Relaxed structures from a DFT study of the C49 ZrSi2(001) / 7.3 F atoms per nm² / C49 ZrSi2(001) junction

They can include metastable forms and reference structures, such as a clean host or a free molecule. Learned potentials proposed many of the starting structures, and made any amorphous part.

The stack (F6Si84Zr42), relaxed in r2SCAN under constraints:
132
Lattice="9.2654 0 0 2.6603 8.8753 0 0 0 40" pbc="T T F"
Si 5.342 1.677 6.5
Zr 2.526 1.88 6.5
Si 8.811 1.96 6.5
Si 3.141 4.636 6.5
Zr 9.59 4.838 6.5
Si 6.609 4.919 6.5
Si 10.204 7.594 6.5
Zr 7.388 7.797 6.5
Si 4.408 7.877 6.5
Zr 0 0 8.333
Si 6.449 0.202 8.333
Si 10.044 2.878 8.333
Zr 7.064 2.958 8.333
Si 4.247 3.161 8.333
Si 7.842 5.836 8.333
Zr 4.862 5.917 8.333
Si 2.045 6.119 8.333
Si 5.64 8.795 8.333
Si 5.342 1.677 10.166
Zr 2.526 1.88 10.166
Si 8.811 1.96 10.166
Si 3.141 4.636 10.166
Zr 9.59 4.838 10.166
Si 6.609 4.919 10.166
Si 10.204 7.594 10.166
Zr 7.388 7.797 10.166
Si 4.408 7.877 10.166
Zr 9.264 0 12.033
Si 6.439 0.195 12.022
Si 10.025 2.865 11.998
Zr 7.063 2.959 12.033
Si 4.238 3.154 12.022
Si 7.824 5.824 11.998
Zr 4.861 5.917 12.033
Si 2.036 6.112 12.022
Si 5.622 8.782 11.998
Si 5.337 1.673 13.844
Zr 2.507 1.866 13.844
Si 8.788 1.943 13.847
Si 3.135 4.631 13.844
Zr 9.571 4.825 13.844
Si 6.586 4.902 13.847
Si 10.199 7.589 13.844
Zr 7.369 7.783 13.844
Si 4.384 7.86 13.847
Si 9.97 2.825 15.635
Si 7.769 5.783 15.635
Si 5.567 8.742 15.635
Zr 7.04 2.942 15.706
Zr 4.839 5.901 15.706
Zr 11.902 8.859 15.706
Si 6.413 0.176 15.807
Si 4.211 3.135 15.807
Si 2.01 6.093 15.807
Si 5.113 1.507 17.386
Si 2.911 4.465 17.386
Si 9.975 7.424 17.386
Zr 2.286 1.702 17.478
Zr 9.35 4.661 17.478
Zr 7.148 7.619 17.478
F 0.557 0.417 17.713
F 7.621 3.376 17.713
F 5.419 6.334 17.713
F 9.904 2.775 18.692
F 7.703 5.734 18.692
F 5.501 8.692 18.692
Si 5.704 1.947 19.638
Si 3.502 4.906 19.638
Si 10.566 7.864 19.638
Si 3.584 2.668 20.496
Si 10.648 5.627 20.496
Si 8.446 8.585 20.496
Zr 10.016 2.858 20.835
Zr 7.814 5.816 20.834
Zr 5.612 8.774 20.834
Si 0.204 0.152 20.916
Si 7.268 3.11 20.916
Si 5.066 6.069 20.916
Si 8.25 1.543 22.563
Zr 5.412 1.729 22.57
Si 2.492 1.854 22.576
Si 6.048 4.501 22.563
Zr 3.21 4.688 22.57
Si 9.556 4.813 22.576
Si 3.847 7.46 22.563
Zr 10.274 7.646 22.57
Si 7.354 7.771 22.576
Si 3.67 2.731 24.429
Zr 9.959 2.814 24.444
Si 10.733 5.689 24.429
Zr 7.757 5.773 24.444
Si 8.532 8.648 24.429
Zr 5.556 8.731 24.444
Si 0.065 0.05 24.476
Si 7.129 3.009 24.476
Si 4.927 5.967 24.476
Zr 5.394 1.715 26.249
Zr 3.192 4.673 26.249
Zr 10.256 7.632 26.249
Si 8.221 1.523 26.274
Si 2.43 1.807 26.277
Si 6.019 4.481 26.274
Si 9.494 4.765 26.277
Si 3.817 7.44 26.274
Si 7.292 7.724 26.277
Si 0.057 0.042 28.116
Si 3.651 2.718 28.116
Zr 9.937 2.798 28.116
Si 7.12 3.001 28.116
Si 10.715 5.676 28.116
Zr 7.735 5.757 28.116
Si 4.919 5.959 28.116
Si 8.513 8.635 28.116
Zr 5.533 8.715 28.116
Si 8.215 1.517 29.949
Zr 5.399 1.72 29.949
Si 2.419 1.8 29.949
Si 6.014 4.476 29.949
Zr 3.197 4.678 29.949
Si 9.482 4.759 29.949
Si 3.812 7.434 29.949
Zr 10.261 7.637 29.949
Si 7.281 7.717 29.949
Si 0.057 0.042 31.782
Si 3.651 2.718 31.782
Zr 9.937 2.798 31.782
Si 7.12 3.001 31.782
Si 10.715 5.676 31.782
Zr 7.735 5.757 31.782
Si 4.919 5.959 31.782
Si 8.513 8.635 31.782
Zr 5.533 8.715 31.782

The stack (F6Si84Zr42), relaxed in r2SCAN under constraints:
132
Lattice="9.2654 0 0 2.6603 8.8753 0 0 0 40" pbc="T T F"
Si 5.342 1.677 6.5
Zr 2.526 1.88 6.5
Si 8.811 1.96 6.5
Si 3.141 4.636 6.5
Zr 9.59 4.838 6.5
Si 6.609 4.919 6.5
Si 10.204 7.594 6.5
Zr 7.388 7.797 6.5
Si 4.408 7.877 6.5
Zr 0 0 8.333
Si 6.449 0.202 8.333
Si 10.044 2.878 8.333
Zr 7.064 2.958 8.333
Si 4.247 3.161 8.333
Si 7.842 5.836 8.333
Zr 4.862 5.917 8.333
Si 2.045 6.119 8.333
Si 5.64 8.795 8.333
Si 5.342 1.677 10.166
Zr 2.526 1.88 10.166
Si 8.811 1.96 10.166
Si 3.141 4.636 10.166
Zr 9.59 4.838 10.166
Si 6.609 4.919 10.166
Si 10.204 7.594 10.166
Zr 7.388 7.797 10.166
Si 4.408 7.877 10.166
Zr 0.005 0.004 12.042
Si 6.446 0.201 12.002
Si 10.019 2.86 11.996
Zr 7.068 2.963 12.042
Si 4.244 3.159 12.002
Si 7.817 5.818 11.996
Zr 4.867 5.921 12.042
Si 2.042 6.117 12.002
Si 5.615 8.777 11.996
Zr 2.515 1.872 13.827
Zr 9.578 4.83 13.827
Zr 7.377 7.789 13.827
Si 5.341 1.675 13.872
Si 8.812 1.961 13.877
Si 3.139 4.634 13.872
Si 6.611 4.92 13.877
Si 10.203 7.592 13.872
Si 4.409 7.878 13.877
Si 10.053 2.885 15.637
Si 7.851 5.844 15.637
Si 5.649 8.802 15.638
Zr 0.001 0.001 15.73
Si 6.442 0.197 15.707
Zr 7.065 2.96 15.73
Si 4.24 3.155 15.707
Zr 4.863 5.918 15.73
Si 2.039 6.114 15.707
Si 5.257 1.613 17.491
Zr 2.416 1.799 17.539
Si 3.055 4.572 17.491
Zr 9.48 4.757 17.539
Si 10.119 7.53 17.491
Zr 7.279 7.715 17.539
F 0.681 0.509 17.669
F 7.745 3.467 17.669
F 5.544 6.425 17.669
F 9.947 2.805 18.637
F 7.745 5.763 18.637
F 5.543 8.722 18.637
Si 6.538 0.264 19.313
Si 4.336 3.223 19.313
Si 2.134 6.181 19.313
Si 6.482 2.521 20.316
Si 4.28 5.479 20.316
Si 11.344 8.438 20.316
Zr 9.262 2.292 20.631
Zr 7.06 5.251 20.631
Zr 4.859 8.209 20.631
Si 2.785 2.07 20.744
Si 9.849 5.029 20.744
Si 7.647 7.987 20.744
Zr 6.803 0.463 22.334
Zr 4.601 3.421 22.335
Zr 2.399 6.379 22.335
Si 0.448 0.331 22.38
Si 3.966 0.65 22.363
Si 7.512 3.289 22.38
Si 1.764 3.608 22.363
Si 5.31 6.248 22.38
Si 8.827 6.567 22.363
Zr 9.317 2.334 24.229
Si 6.341 2.417 24.225
Zr 7.115 5.292 24.229
Si 4.139 5.376 24.225
Zr 4.913 8.251 24.229
Si 11.203 8.334 24.225
Si 2.882 2.141 24.272
Si 9.946 5.099 24.272
Si 7.744 8.058 24.272
Zr 6.816 0.473 26.046
Zr 4.614 3.432 26.046
Zr 2.413 6.39 26.046
Si 0.513 0.38 26.072
Si 3.991 0.667 26.072
Si 7.577 3.339 26.072
Si 1.789 3.625 26.072
Si 5.375 6.297 26.072
Si 8.853 6.583 26.072
Si 2.887 2.146 27.913
Zr 9.336 2.348 27.913
Si 6.356 2.429 27.913
Si 9.951 5.104 27.913
Zr 7.135 5.307 27.913
Si 4.154 5.387 27.913
Si 7.749 8.063 27.913
Zr 4.933 8.265 27.913
Si 11.218 8.346 27.913
Si 0.525 0.388 29.746
Zr 6.81 0.468 29.746
Si 3.994 0.671 29.746
Si 7.589 3.346 29.746
Zr 4.608 3.427 29.746
Si 1.792 3.629 29.746
Si 5.387 6.305 29.746
Zr 2.407 6.385 29.746
Si 8.856 6.588 29.746
Si 2.887 2.146 31.579
Zr 9.336 2.348 31.579
Si 6.356 2.429 31.579
Si 9.951 5.104 31.579
Zr 7.135 5.307 31.579
Si 4.154 5.387 31.579
Si 7.749 8.063 31.579
Zr 4.933 8.265 31.579
Si 11.218 8.346 31.579

The stack (F6Si84Zr42), relaxed in r2SCAN under constraints:
132
Lattice="9.2654 0 0 2.6603 8.8753 0 0 0 40" pbc="T T F"
Si 5.342 1.677 6.5
Zr 2.526 1.88 6.5
Si 8.811 1.96 6.5
Si 3.141 4.636 6.5
Zr 9.59 4.838 6.5
Si 6.609 4.919 6.5
Si 10.204 7.594 6.5
Zr 7.388 7.797 6.5
Si 4.408 7.877 6.5
Zr 0 0 8.333
Si 6.449 0.202 8.333
Si 10.044 2.878 8.333
Zr 7.064 2.958 8.333
Si 4.247 3.161 8.333
Si 7.842 5.836 8.333
Zr 4.862 5.917 8.333
Si 2.045 6.119 8.333
Si 5.64 8.795 8.333
Si 5.342 1.677 10.166
Zr 2.526 1.88 10.166
Si 8.811 1.96 10.166
Si 3.141 4.636 10.166
Zr 9.59 4.838 10.166
Si 6.609 4.919 10.166
Si 10.204 7.594 10.166
Zr 7.388 7.797 10.166
Si 4.408 7.877 10.166
Zr 9.264 0 12.033
Si 6.438 0.197 12.024
Si 10.024 2.866 11.998
Zr 7.063 2.96 12.033
Si 4.237 3.153 12.023
Si 7.826 5.825 11.997
Zr 4.863 5.917 12.032
Si 2.037 6.111 12.024
Si 5.623 8.781 11.998
Si 5.333 1.677 13.843
Zr 2.504 1.864 13.841
Si 8.788 1.946 13.849
Si 3.138 4.627 13.843
Zr 9.573 4.826 13.849
Si 6.595 4.908 13.847
Zr 7.371 7.785 13.848
Si 4.387 7.859 13.849
Si 10.2 7.59 13.851
Si 9.973 2.828 15.636
Si 7.77 5.784 15.645
Si 5.571 8.742 15.636
Zr 7.035 2.946 15.695
Zr 4.84 5.895 15.695
Zr 11.902 8.859 15.706
Si 6.413 0.187 15.811
Si 4.195 3.123 15.809
Si 2.02 6.09 15.812
Si 5.105 1.507 17.414
Si 2.91 4.458 17.415
Si 9.981 7.428 17.374
Zr 2.28 1.697 17.482
Zr 9.367 4.666 17.496
Zr 7.157 7.634 17.496
F 0.546 0.41 17.706
F 7.63 3.375 17.7
F 5.42 6.344 17.7
F 9.88 2.754 18.673
F 7.696 5.73 18.686
F 5.472 8.675 18.673
Si 5.55 2.55 19.475
Si 4.049 4.578 19.469
Si 10.47 7.794 19.646
Si 10.628 5.537 20.478
Si 8.354 8.595 20.476
Si 3.426 2.552 20.563
Zr 9.943 2.822 20.804
Zr 7.79 5.801 20.815
Zr 5.556 8.717 20.805
Si 0.141 0.107 20.873
Si 7.24 3.099 20.94
Si 5.045 6.047 20.938
Si 8.191 1.482 22.537
Zr 5.35 1.696 22.458
Zr 3.158 4.64 22.456
Si 9.513 4.793 22.55
Si 3.771 7.422 22.536
Zr 10.214 7.603 22.544
Si 7.322 7.739 22.549
Si 2.388 1.778 22.578
Si 6.01 4.476 22.56
Si 0.013 0.013 24.45
Si 3.617 2.694 24.378
Zr 9.901 2.781 24.409
Si 7.076 2.971 24.44
Zr 7.711 5.74 24.414
Si 10.7 5.655 24.39
Si 4.874 5.93 24.44
Si 8.489 8.628 24.39
Zr 5.504 8.687 24.41
Si 8.168 1.489 26.245
Zr 5.341 1.682 26.21
Si 2.383 1.774 26.235
Si 5.97 4.447 26.238
Zr 3.145 4.635 26.211
Si 9.452 4.738 26.24
Si 3.768 7.401 26.245
Zr 10.208 7.598 26.214
Si 7.252 7.695 26.239
Si 0.01 0.009 28.078
Si 3.605 2.685 28.078
Zr 9.89 2.765 28.078
Si 7.074 2.968 28.078
Si 10.669 5.643 28.078
Zr 7.688 5.724 28.078
Si 4.872 5.926 28.078
Si 8.467 8.601 28.078
Zr 5.487 8.682 28.078
Si 8.169 1.484 29.912
Zr 5.352 1.687 29.912
Si 2.372 1.767 29.912
Si 5.967 4.443 29.912
Zr 3.151 4.645 29.912
Si 9.436 4.726 29.912
Si 3.765 7.401 29.912
Zr 10.214 7.604 29.912
Si 7.234 7.684 29.912
Si 0.01 0.009 31.745
Si 3.605 2.685 31.745
Zr 9.89 2.765 31.745
Si 7.074 2.968 31.745
Si 10.669 5.643 31.745
Zr 7.688 5.724 31.745
Si 4.872 5.926 31.745
Si 8.467 8.601 31.745
Zr 5.487 8.682 31.745

The stack (F6Si86Zr43), relaxed in r2SCAN under constraints:
135
Lattice="9.2654 0 0 2.6603 8.8753 0 0 0 40" pbc="T T F"
Si 5.342 1.677 6.5
Zr 2.526 1.88 6.5
Si 8.811 1.96 6.5
Si 3.141 4.636 6.5
Zr 9.59 4.838 6.5
Si 6.609 4.919 6.5
Si 10.204 7.594 6.5
Zr 7.388 7.797 6.5
Si 4.408 7.877 6.5
Zr 0 0 8.333
Si 6.449 0.202 8.333
Si 10.044 2.878 8.333
Zr 7.064 2.958 8.333
Si 4.247 3.161 8.333
Si 7.842 5.836 8.333
Zr 4.862 5.917 8.333
Si 2.045 6.119 8.333
Si 5.64 8.795 8.333
Si 5.342 1.677 10.166
Zr 2.526 1.88 10.166
Si 8.811 1.96 10.166
Si 3.141 4.636 10.166
Zr 9.59 4.838 10.166
Si 6.609 4.919 10.166
Si 10.204 7.594 10.166
Zr 7.388 7.797 10.166
Si 4.408 7.877 10.166
Si 6.441 0.199 12.005
Si 10.007 2.871 11.996
Zr 7.061 2.971 12.022
Si 4.24 3.161 11.999
Si 7.832 5.832 12
Zr 4.868 5.925 12.045
Si 2.035 6.115 12.009
Si 5.625 8.78 12.004
Zr 2.666 8.873 12.036
Si 5.335 1.671 13.824
Zr 2.482 1.88 13.809
Si 8.777 1.941 13.841
Si 3.127 4.642 13.845
Zr 9.559 4.832 13.866
Si 6.649 4.957 13.878
Si 10.218 7.583 13.878
Zr 7.386 7.777 13.856
Si 4.409 7.881 13.897
Zr 7.008 2.966 15.646
Si 4.197 3.136 15.634
Si 5.677 8.87 15.595
Si 6.475 0.167 15.704
Si 9.883 2.807 15.663
Zr 4.872 5.88 15.699
Si 2.065 6.105 15.707
Zr 9.259 0.011 15.779
Si 7.776 5.773 15.808
Si 5.226 1.625 17.332
Zr 2.371 1.792 17.502
Si 3.15 4.523 17.476
Zr 9.663 4.682 17.516
Si 10.152 7.432 17.511
Zr 7.27 7.887 17.532
F 5.195 6.881 17.643
F 0.7 0.438 17.725
Si 6.47 3.368 18.411
F 10.122 2.895 18.696
F 2.96 0.26 18.972
Si 4.158 2.969 19.247
F 6.957 6.601 19.207
F 8.619 4.826 19.304
Zr 4.972 5.569 19.381
Si 2.23 5.932 19.382
Si 9.247 8.631 19.422
Si 7.179 1.951 20.107
Si 9.186 1.36 21.04
Zr 2.648 1.361 21.117
Zr 9.686 4.398 21.109
Si 4.373 7.482 21.147
Si 3.199 4.23 21.173
Si 6.643 4.4 21.211
Si 10.274 7.168 21.191
Zr 7.426 7.293 21.225
Si 5.322 1.107 21.337
Si 0.81 2.377 22.963
Zr 7.148 2.452 22.992
Si 4.278 2.685 23.007
Si 7.878 5.32 22.988
Zr 4.917 5.445 23.045
Si 2.078 5.64 23.024
Si 5.64 8.269 23.003
Zr 2.72 8.395 23.064
Si 9.151 8.557 23.059
Zr 2.567 1.385 24.837
Zr 9.624 4.339 24.838
Si 5.388 1.188 24.871
Si 8.89 1.491 24.857
Si 3.183 4.154 24.863
Si 6.668 4.432 24.859
Si 10.248 7.09 24.88
Zr 7.419 7.297 24.865
Si 4.46 7.394 24.879
Si 0.818 2.387 26.703
Zr 7.118 2.473 26.689
Si 4.29 2.667 26.706
Si 7.873 5.336 26.702
Zr 4.911 5.429 26.698
Si 2.084 5.626 26.709
Si 5.677 8.305 26.707
Zr 2.711 8.394 26.697
Si 9.147 8.588 26.708
Si 5.382 1.189 28.544
Zr 2.565 1.391 28.544
Si 8.85 1.472 28.544
Si 3.18 4.147 28.544
Zr 9.629 4.35 28.544
Si 6.649 4.43 28.544
Si 10.244 7.106 28.544
Zr 7.427 7.308 28.544
Si 4.447 7.389 28.544
Si 0.818 2.389 30.378
Zr 7.103 2.47 30.378
Si 4.287 2.672 30.378
Si 7.881 5.348 30.378
Zr 4.901 5.428 30.378
Si 2.085 5.631 30.378
Si 5.68 8.306 30.378
Zr 2.7 8.387 30.378
Si 9.148 8.589 30.378
Si 5.382 1.189 32.211
Zr 2.565 1.391 32.211
Si 8.85 1.472 32.211
Si 3.18 4.147 32.211
Zr 9.629 4.35 32.211
Si 6.649 4.43 32.211
Si 10.244 7.106 32.211
Zr 7.427 7.308 32.211
Si 4.447 7.389 32.211

The stack (F6Si84Zr42), relaxed in r2SCAN under constraints:
132
Lattice="9.2654 0 0 2.6603 8.8753 0 0 0 40" pbc="T T F"
Si 5.342 1.677 6.5
Zr 2.526 1.88 6.5
Si 8.811 1.96 6.5
Si 3.141 4.636 6.5
Zr 9.59 4.838 6.5
Si 6.609 4.919 6.5
Si 10.204 7.594 6.5
Zr 7.388 7.797 6.5
Si 4.408 7.877 6.5
Zr 0 0 8.333
Si 6.449 0.202 8.333
Si 10.044 2.878 8.333
Zr 7.064 2.958 8.333
Si 4.247 3.161 8.333
Si 7.842 5.836 8.333
Zr 4.862 5.917 8.333
Si 2.045 6.119 8.333
Si 5.64 8.795 8.333
Si 5.342 1.677 10.166
Zr 2.526 1.88 10.166
Si 8.811 1.96 10.166
Si 3.141 4.636 10.166
Zr 9.59 4.838 10.166
Si 6.609 4.919 10.166
Si 10.204 7.594 10.166
Zr 7.388 7.797 10.166
Si 4.408 7.877 10.166
Zr 0.003 0.006 12.041
Si 6.443 0.195 12.014
Si 10.031 2.872 12.003
Zr 7.066 2.962 12.031
Si 4.237 3.151 12.019
Si 7.828 5.828 12.012
Zr 4.873 5.91 12.02
Si 2.045 6.112 12.009
Si 5.625 8.785 11.998
Si 5.333 1.674 13.841
Zr 2.498 1.849 13.844
Si 3.144 4.623 13.802
Zr 9.578 4.836 13.844
Si 10.192 7.609 13.838
Si 4.392 7.843 13.842
Zr 7.361 7.78 13.843
Si 8.775 1.961 13.852
Si 6.597 4.896 13.867
Zr 0.004 0.014 15.694
Si 6.435 0.154 15.73
Si 9.919 2.848 15.657
Si 4.197 3.124 15.724
Si 7.762 5.817 15.718
Zr 4.861 5.87 15.682
Si 5.537 8.642 15.693
Zr 7.042 2.953 15.767
Si 2.047 6.139 15.756
Si 2.986 4.522 17.315
Si 5.145 1.611 17.434
Zr 2.34 1.763 17.426
Si 10.05 7.49 17.372
Zr 9.499 4.791 17.451
Zr 7.281 7.77 17.521
F 0.655 0.472 17.699
Si 6.715 5.013 17.742
Si 7.279 2.179 18.461
F 9.878 2.896 18.612
F 5.509 8.493 18.621
Si 4.659 4.851 18.908
Si 10.395 8.788 19.282
F 2.516 1.867 19.579
F 9.545 5.146 19.569
Si 5.115 2.585 19.729
Si 8.34 8.626 20.448
F 2.473 4.292 20.491
Zr 7.774 5.868 20.669
Zr 5.555 8.847 20.739
Zr 10.054 3 20.765
Si 7.249 3.153 20.756
Si 5.004 6.149 20.818
Si 0.142 0.242 20.875
Zr 5.353 1.81 22.423
Si 3.742 7.5 22.434
Si 8.197 1.639 22.466
Si 2.475 1.915 22.533
Si 5.959 4.61 22.46
Zr 3.124 4.749 22.496
Si 9.518 4.996 22.498
Si 7.292 7.821 22.472
Zr 10.194 7.768 22.508
Si 3.62 2.803 24.338
Zr 9.897 2.914 24.346
Si 7.062 3.09 24.349
Si 10.663 5.796 24.348
Zr 7.694 5.859 24.348
Si 8.458 8.743 24.323
Zr 5.477 8.802 24.346
Si 9.251 0.141 24.388
Si 4.862 6.03 24.352
Zr 3.126 4.758 26.149
Si 8.158 1.614 26.171
Zr 5.329 1.802 26.159
Si 2.363 1.892 26.187
Si 5.951 4.57 26.176
Si 9.43 4.855 26.192
Si 3.745 7.527 26.181
Zr 10.182 7.729 26.17
Si 7.227 7.812 26.178
Si 9.254 0.129 28.024
Si 3.584 2.804 28.024
Zr 9.869 2.885 28.024
Si 7.053 3.087 28.024
Zr 7.667 5.843 28.024
Si 10.648 5.763 28.024
Si 4.851 6.046 28.024
Si 8.446 8.721 28.024
Zr 5.466 8.802 28.024
Si 8.148 1.604 29.857
Zr 5.331 1.806 29.857
Si 2.351 1.887 29.857
Si 5.946 4.562 29.857
Zr 3.13 4.765 29.857
Si 9.415 4.845 29.857
Si 3.744 7.521 29.857
Zr 10.193 7.723 29.857
Si 7.213 7.804 29.857
Si 9.254 0.129 31.69
Si 3.584 2.804 31.69
Zr 9.869 2.885 31.69
Si 7.053 3.087 31.69
Zr 7.667 5.843 31.69
Si 10.648 5.763 31.69
Si 4.851 6.046 31.69
Si 8.446 8.721 31.69
Zr 5.466 8.802 31.69

The stack (F6Si82Zr41), relaxed in r2SCAN under constraints:
129
Lattice="9.2654 0 0 2.6603 8.8753 0 0 0 40" pbc="T T F"
Si 5.342 1.677 6.5
Zr 2.526 1.88 6.5
Si 8.811 1.96 6.5
Si 3.141 4.636 6.5
Zr 9.59 4.838 6.5
Si 6.609 4.919 6.5
Si 10.204 7.594 6.5
Zr 7.388 7.797 6.5
Si 4.408 7.877 6.5
Zr 0 0 8.333
Si 6.449 0.202 8.333
Si 10.044 2.878 8.333
Zr 7.064 2.958 8.333
Si 4.247 3.161 8.333
Si 7.842 5.836 8.333
Zr 4.862 5.917 8.333
Si 2.045 6.119 8.333
Si 5.64 8.795 8.333
Si 5.342 1.677 10.166
Zr 2.526 1.88 10.166
Si 8.811 1.96 10.166
Si 3.141 4.636 10.166
Zr 9.59 4.838 10.166
Si 6.609 4.919 10.166
Si 10.204 7.594 10.166
Zr 7.388 7.797 10.166
Si 4.408 7.877 10.166
Zr 0.006 0.012 12.019
Si 6.433 0.215 11.991
Si 10.036 2.865 12.002
Zr 7.08 2.973 12.045
Si 4.26 3.148 11.986
Si 7.816 5.835 12.005
Zr 4.874 5.914 12.041
Si 2.041 6.121 11.977
Si 5.63 8.77 12.005
Zr 2.544 1.86 13.831
Si 3.179 4.594 13.847
Zr 9.553 4.828 13.817
Si 10.172 7.64 13.816
Si 5.356 1.686 13.854
Si 8.851 1.973 13.879
Si 6.621 4.943 13.905
Zr 7.362 7.774 13.882
Si 4.373 7.861 13.862
Si 2.006 6.112 15.365
Si 6.406 0.215 15.666
Si 0.926 2.918 15.661
Zr 7.112 2.944 15.701
Si 4.287 3.147 15.745
Zr 4.821 5.939 15.724
Si 5.512 8.773 15.673
Zr 11.895 8.867 15.727
Si 7.799 5.73 15.796
Si 9.896 7.651 17.444
Si 8.993 2.173 17.511
Zr 9.825 4.835 17.539
Si 2.749 6.594 17.54
Zr 2.568 1.729 17.617
Si 5.424 1.651 17.604
Zr 7.233 7.87 17.552
Si 3.374 4.278 17.799
F 5.516 6.542 17.754
F 6.645 4.457 18.39
F 5.71 8.81 18.714
Si 8.573 0.308 18.756
Si 6.306 0.16 19.446
F 7.195 6.684 19.449
F 8.871 4.442 19.499
F 1.744 1.792 19.582
Zr 7.235 2.795 19.597
Zr 5.224 5.475 19.649
Si 4.475 2.846 19.671
Si 2.375 5.635 19.772
Si 2.858 7.988 20.485
Si 4.881 7.616 21.438
Si 5.524 1.383 21.515
Zr 2.728 1.561 21.489
Si 9.02 1.661 21.46
Si 3.38 4.273 21.534
Zr 9.756 4.458 21.523
Zr 7.6 7.482 21.491
Si 6.789 4.56 21.613
Si 10.284 7.135 21.669
Si 0.934 2.503 23.322
Si 8.045 5.516 23.336
Zr 2.873 8.532 23.307
Si 9.3 8.746 23.348
Zr 7.272 2.606 23.377
Si 4.437 2.816 23.359
Zr 5.06 5.593 23.366
Si 2.237 5.745 23.356
Si 5.88 8.49 23.359
Si 5.535 1.344 25.217
Zr 2.706 1.537 25.166
Si 9.023 1.62 25.204
Si 3.34 4.291 25.224
Zr 9.773 4.484 25.173
Si 6.818 4.59 25.203
Si 10.407 7.252 25.211
Zr 7.583 7.447 25.185
Si 4.627 7.559 25.193
Si 0.97 2.534 27.039
Zr 7.255 2.615 27.039
Si 4.439 2.817 27.039
Si 8.034 5.493 27.039
Zr 5.054 5.573 27.039
Si 2.237 5.776 27.039
Zr 2.852 8.532 27.039
Si 5.832 8.451 27.039
Si 9.301 8.734 27.039
Si 5.534 1.334 28.872
Zr 2.718 1.536 28.872
Si 9.003 1.617 28.872
Si 3.332 4.292 28.872
Zr 9.781 4.495 28.872
Si 6.801 4.575 28.872
Si 10.396 7.251 28.872
Si 4.6 7.534 28.872
Zr 7.58 7.453 28.872
Si 0.97 2.534 30.705
Zr 7.255 2.615 30.705
Si 4.439 2.817 30.705
Si 8.034 5.493 30.705
Zr 5.054 5.573 30.705
Si 2.237 5.776 30.705
Zr 2.852 8.532 30.705
Si 5.832 8.451 30.705
Si 9.301 8.734 30.705

The stack (F6Si84Zr42), relaxed in r2SCAN under constraints:
132
Lattice="9.2654 0 0 2.6603 8.8753 0 0 0 40" pbc="T T F"
Si 5.342 1.677 6.5
Zr 2.526 1.88 6.5
Si 8.811 1.96 6.5
Si 3.141 4.636 6.5
Zr 9.59 4.838 6.5
Si 6.609 4.919 6.5
Si 10.204 7.594 6.5
Zr 7.388 7.797 6.5
Si 4.408 7.877 6.5
Zr 0 0 8.333
Si 6.449 0.202 8.333
Si 10.044 2.878 8.333
Zr 7.064 2.958 8.333
Si 4.247 3.161 8.333
Si 7.842 5.836 8.333
Zr 4.862 5.917 8.333
Si 2.045 6.119 8.333
Si 5.64 8.795 8.333
Si 5.342 1.677 10.166
Zr 2.526 1.88 10.166
Si 8.811 1.96 10.166
Si 3.141 4.636 10.166
Zr 9.59 4.838 10.166
Si 6.609 4.919 10.166
Si 10.204 7.594 10.166
Zr 7.388 7.797 10.166
Si 4.408 7.877 10.166
Si 6.433 0.199 12.022
Si 10.034 2.867 12.002
Zr 7.067 2.962 12.031
Si 4.239 3.155 12.03
Si 7.83 5.826 12.009
Zr 4.866 5.921 12.035
Si 2.039 6.105 12.026
Si 5.625 8.791 12.003
Zr 11.924 8.873 12.018
Si 5.334 1.68 13.849
Zr 2.509 1.873 13.848
Si 8.794 1.946 13.835
Si 10.187 7.583 13.814
Si 4.386 7.868 13.838
Si 3.143 4.633 13.858
Zr 9.574 4.805 13.852
Si 6.579 4.893 13.857
Zr 7.353 7.787 13.856
Si 7.792 5.774 15.626
Zr 11.871 8.838 15.592
Si 9.927 2.72 15.712
Zr 7.063 2.938 15.718
Zr 4.852 5.932 15.734
Si 5.452 8.747 15.709
Si 6.42 0.2 15.782
Si 4.229 3.151 15.817
Si 2.021 6.091 15.808
Si 5.135 1.514 17.39
Si 2.943 4.517 17.405
Si 10.052 7.492 17.362
Zr 7.207 7.623 17.386
Zr 2.372 1.797 17.512
Zr 9.389 4.684 17.482
F 7.661 3.408 17.728
F 5.466 6.42 17.755
F 9.934 2.665 18.725
F 7.772 5.759 18.724
F 2.466 0.016 18.774
Si 5.726 2.155 19.621
Si 10.693 7.924 19.609
Si 3.484 4.963 19.675
F 7.455 8.039 19.654
Si 3.594 2.726 20.543
Si 10.631 5.704 20.518
Si 6.154 0.057 20.646
Zr 10.013 2.92 20.875
Zr 7.79 5.851 20.874
Zr 5.536 8.85 20.883
Si 0.187 0.223 21.007
Si 7.273 3.202 20.979
Si 5.036 6.126 20.964
Si 8.234 1.62 22.623
Zr 5.396 1.806 22.623
Si 2.478 1.93 22.622
Si 6.029 4.578 22.62
Zr 3.189 4.75 22.611
Si 9.545 4.878 22.614
Si 3.831 7.513 22.625
Zr 10.257 7.704 22.633
Si 7.336 7.844 22.603
Si 0.046 0.116 24.53
Si 3.642 2.797 24.483
Zr 9.939 2.883 24.495
Si 7.107 3.079 24.53
Si 10.708 5.744 24.48
Zr 7.733 5.839 24.483
Si 4.907 6.033 24.528
Si 8.509 8.714 24.469
Zr 5.53 8.793 24.485
Si 8.195 1.586 26.327
Zr 5.37 1.778 26.295
Si 2.404 1.87 26.327
Si 5.996 4.547 26.326
Zr 3.168 4.738 26.297
Si 9.467 4.828 26.328
Si 3.793 7.504 26.327
Zr 10.23 7.696 26.294
Si 7.268 7.789 26.322
Si 0.031 0.106 28.164
Si 3.626 2.781 28.164
Zr 9.912 2.862 28.164
Si 7.095 3.064 28.164
Si 10.69 5.74 28.164
Zr 7.71 5.82 28.164
Si 4.893 6.023 28.164
Si 8.488 8.698 28.164
Zr 5.508 8.779 28.164
Si 8.19 1.581 29.997
Zr 5.374 1.783 29.997
Si 2.394 1.864 29.997
Si 5.989 4.539 29.997
Zr 3.172 4.742 29.997
Si 9.457 4.822 29.997
Si 3.787 7.498 29.997
Zr 10.236 7.7 29.997
Si 7.256 7.781 29.997
Si 0.031 0.106 31.831
Si 3.626 2.781 31.831
Zr 9.912 2.862 31.831
Si 7.095 3.064 31.831
Si 10.69 5.74 31.831
Zr 7.71 5.82 31.831
Si 4.893 6.023 31.831
Si 8.488 8.698 31.831
Zr 5.508 8.779 31.831
